Relaxed structures from a DFT study of one Al atom on free-standing pristine graphene, at 4% biaxial tension

They can include metastable forms and reference structures, such as a clean host or a free molecule. Learned potentials proposed many of the starting structures, and made any amorphous part.

A slab (AlC72), relaxed in r2SCAN+rVV10:
73
Lattice="15.3176 0 0 -7.6588 13.2655 0 0 0 14" pbc="T T F"
C 1.286 0.764 5.949
C -0.001 1.506 5.949
C 3.834 0.759 5.967
C 6.383 0.757 5.973
C 8.932 0.757 5.975
C 11.481 0.759 5.971
C 14.03 0.763 5.951
C 2.562 1.501 5.964
C 5.107 1.495 5.971
C 7.657 1.495 5.975
C 10.208 1.495 5.974
C 12.752 1.501 5.968
C -0.001 2.981 5.964
C 2.556 2.973 5.966
C 5.106 2.969 5.971
C 7.658 2.968 5.976
C 10.209 2.969 5.976
C 12.76 2.972 5.97
C -1.279 3.711 5.968
C 1.277 3.711 5.966
C 3.83 3.708 5.969
C 6.382 3.706 5.974
C 8.933 3.706 5.977
C 11.485 3.708 5.974
C -1.278 5.182 5.971
C 1.276 5.182 5.969
C 3.829 5.181 5.971
C 6.381 5.179 5.975
C 8.934 5.179 5.977
C 11.487 5.181 5.975
C -2.556 5.918 5.974
C -0.001 5.918 5.971
C 2.553 5.917 5.971
C 5.105 5.916 5.973
C 7.657 5.916 5.976
C 10.21 5.916 5.976
C -2.554 7.39 5.974
C -0.001 7.39 5.973
C 2.552 7.39 5.972
C 5.103 7.389 5.973
C 7.658 7.388 5.975
C 10.212 7.389 5.975
C -3.83 8.125 5.974
C -1.278 8.127 5.974
C 1.275 8.127 5.973
C 3.828 8.125 5.973
C 6.38 8.124 5.973
C 8.934 8.124 5.974
C -3.828 9.599 5.973
C -1.277 9.6 5.974
C 1.275 9.6 5.974
C 3.826 9.599 5.973
C 6.38 9.595 5.97
C 8.936 9.595 5.97
C -5.103 10.334 5.97
C -2.553 10.337 5.973
C -0.001 10.338 5.974
C 2.55 10.337 5.974
C 5.1 10.334 5.97
C 7.657 10.325 5.967
C -5.096 11.806 5.966
C -2.551 11.811 5.972
C -0.001 11.812 5.974
C 2.549 11.811 5.974
C 5.094 11.805 5.968
C 7.658 11.8 5.951
C -6.374 12.543 5.95
C -3.825 12.548 5.968
C -1.276 12.55 5.973
C 1.273 12.549 5.975
C 3.822 12.547 5.971
C 6.371 12.543 5.952
Al -0.008 0.011 8.051

A slab (AlC72), relaxed in r2SCAN+rVV10:
73
Lattice="15.3176 0 0 -7.6588 13.2655 0 0 0 14" pbc="T T F"
C 1.266 0.71 5.95
C 3.83 0.715 5.964
C 6.375 0.721 5.966
C 8.925 0.722 5.966
C 11.475 0.721 5.966
C 14.02 0.715 5.963
C -0.021 1.453 5.95
C 2.553 1.453 5.951
C 5.101 1.457 5.965
C 7.65 1.46 5.966
C 10.2 1.46 5.966
C 12.749 1.457 5.965
C -0.02 2.938 5.951
C 2.553 2.939 5.95
C 5.102 2.935 5.965
C 7.651 2.932 5.966
C 10.2 2.932 5.966
C 12.749 2.934 5.965
C -1.298 3.676 5.964
C 1.266 3.682 5.95
C 3.83 3.676 5.964
C 6.375 3.671 5.966
C 8.925 3.67 5.966
C 11.475 3.671 5.966
C -1.29 5.148 5.965
C 3.824 5.148 5.965
C 6.374 5.145 5.966
C 8.926 5.144 5.966
C 11.477 5.144 5.966
C 1.267 5.157 5.964
C -2.565 5.883 5.966
C -0.012 5.887 5.965
C 2.545 5.887 5.965
C 5.098 5.883 5.966
C 7.649 5.881 5.966
C 10.201 5.881 5.966
C -2.563 7.356 5.966
C -0.01 7.358 5.966
C 2.544 7.358 5.966
C 5.096 7.357 5.966
C 7.649 7.355 5.966
C 10.202 7.355 5.966
C -3.84 8.092 5.966
C -1.288 8.093 5.966
C 1.266 8.094 5.966
C 3.821 8.093 5.966
C 6.372 8.092 5.966
C 8.925 8.091 5.966
C -3.838 9.564 5.966
C -1.286 9.566 5.966
C 1.267 9.566 5.966
C 3.819 9.565 5.966
C 6.371 9.564 5.966
C 8.925 9.564 5.966
C -5.115 10.299 5.966
C -2.563 10.301 5.966
C -0.01 10.303 5.966
C 2.543 10.303 5.966
C 5.095 10.301 5.966
C 7.648 10.299 5.966
C -5.114 11.771 5.965
C -2.561 11.774 5.966
C -0.009 11.776 5.966
C 2.542 11.776 5.966
C 5.094 11.774 5.966
C 7.647 11.77 5.964
C -6.393 12.5 5.963
C -3.836 12.509 5.965
C -1.285 12.513 5.966
C 1.266 12.514 5.966
C 3.818 12.512 5.966
C 6.368 12.509 5.964
Al 1.268 2.195 8.05

A slab (AlC72, net moment 1 μB), relaxed in r2SCAN+rVV10:
73
Lattice="15.3176 0 0 -7.6588 13.2655 0 0 0 14" pbc="T T F"
C 13.892 0.559 6.149
C -6.464 12.311 6.149
C 7.609 11.623 6.174
C 6.259 12.402 6.174
Al 0.457 0.793 6.312
C 12.734 1.387 6.333
C 6.342 9.498 6.328
C 8.915 9.506 6.332
C 5.052 10.242 6.329
C 7.616 10.195 6.292
C -5.167 11.723 6.333
C 5.019 11.694 6.293
C 3.773 12.475 6.332
C 6.366 0.73 6.422
C 8.909 0.715 6.392
C 11.447 0.686 6.354
C 10.188 1.44 6.389
C 7.649 1.459 6.401
C 7.673 2.929 6.4
C 10.222 2.909 6.398
C 11.521 3.641 6.431
C 6.402 3.68 6.406
C 8.951 3.652 6.395
C 6.398 5.146 6.383
C 8.949 5.125 6.393
C 11.507 5.124 6.427
C 3.863 5.206 6.382
C -2.552 5.879 6.422
C 2.576 5.95 6.382
C 5.125 5.901 6.369
C 7.674 5.862 6.379
C 10.223 5.855 6.403
C 7.661 7.323 6.364
C 10.212 7.322 6.386
C -2.562 7.355 6.401
C -0.015 7.386 6.406
C 2.546 7.39 6.369
C 5.099 7.354 6.36
C 8.931 8.045 6.362
C -3.837 8.074 6.392
C -1.302 8.11 6.4
C 1.255 8.115 6.383
C 3.818 8.094 6.36
C 6.368 8.057 6.353
C -3.849 9.544 6.389
C 3.792 9.544 6.353
C -1.315 9.579 6.395
C 1.238 9.578 6.379
C -5.131 10.257 6.354
C -2.594 10.308 6.398
C -0.038 10.314 6.394
C 2.51 10.297 6.364
C -2.609 11.799 6.431
C -0.042 11.782 6.403
C 2.5 11.758 6.362
C -1.318 12.528 6.427
C 1.233 12.506 6.387
C 5.104 1.482 6.477
C 12.798 2.907 6.474
C 5.132 2.971 6.45
C 3.891 3.76 6.45
C -1.27 5.162 6.477
C 1.309 5.251 6.45
C 0.005 5.931 6.45
C -3.884 12.538 6.475
C 3.834 0.768 6.611
C 2.643 3.089 6.646
C -1.254 3.705 6.611
C 1.352 3.834 6.646
C 2.683 1.666 6.956
C 0.1 3.157 6.956
C 1.589 1.406 7.85
C 0.422 2.08 7.851

A slab (C72), relaxed in r2SCAN+rVV10:
72
Lattice="15.3176 0 0 -7.6588 13.2655 0 0 0 14" pbc="T T F"
C 1.275 0.737 7.006
C 3.828 0.737 7.001
C 6.381 0.737 6.996
C 8.934 0.737 6.996
C 11.487 0.737 7.001
C 14.04 0.737 7.006
C -0.001 1.474 7.006
C 2.551 1.474 7.003
C 5.104 1.474 6.998
C 7.657 1.474 6.995
C 10.21 1.474 6.998
C 12.763 1.474 7.003
C -0.001 2.948 7.003
C 2.552 2.948 7.001
C 5.105 2.948 6.997
C 7.658 2.948 6.994
C 10.211 2.948 6.996
C 12.763 2.948 7.001
C -1.278 3.685 7.001
C 1.275 3.685 7.001
C 3.828 3.685 6.998
C 6.381 3.685 6.995
C 8.934 3.685 6.994
C 11.487 3.685 6.998
C -1.278 5.159 6.998
C 1.275 5.159 6.998
C 3.828 5.159 6.996
C 6.381 5.159 6.994
C 8.934 5.159 6.994
C 11.487 5.159 6.996
C -2.554 5.896 6.996
C -0.001 5.896 6.996
C 2.552 5.896 6.996
C 5.104 5.896 6.995
C 7.657 5.896 6.994
C 10.21 5.896 6.995
C -2.554 7.37 6.995
C -0.001 7.37 6.994
C 2.552 7.37 6.995
C 5.105 7.369 6.996
C 7.658 7.369 6.996
C 10.211 7.37 6.996
C -3.831 8.107 6.996
C -1.278 8.107 6.994
C 1.275 8.107 6.994
C 3.828 8.107 6.996
C 6.381 8.107 6.998
C 8.934 8.107 6.998
C -3.831 9.581 6.998
C -1.278 9.581 6.994
C 1.275 9.58 6.995
C 3.828 9.58 6.998
C 6.381 9.58 7.001
C 8.934 9.58 7.001
C -5.107 10.318 7.001
C -2.554 10.318 6.996
C -0.001 10.318 6.994
C 2.551 10.318 6.997
C 5.104 10.317 7.001
C 7.657 10.317 7.003
C -5.107 11.791 7.003
C -2.554 11.791 6.998
C -0.001 11.791 6.995
C 2.552 11.791 6.998
C 5.105 11.791 7.003
C 7.658 11.791 7.006
C -6.384 12.528 7.006
C -3.831 12.529 7.001
C -1.278 12.529 6.996
C 1.275 12.529 6.996
C 3.828 12.528 7.001
C 6.381 12.528 7.006
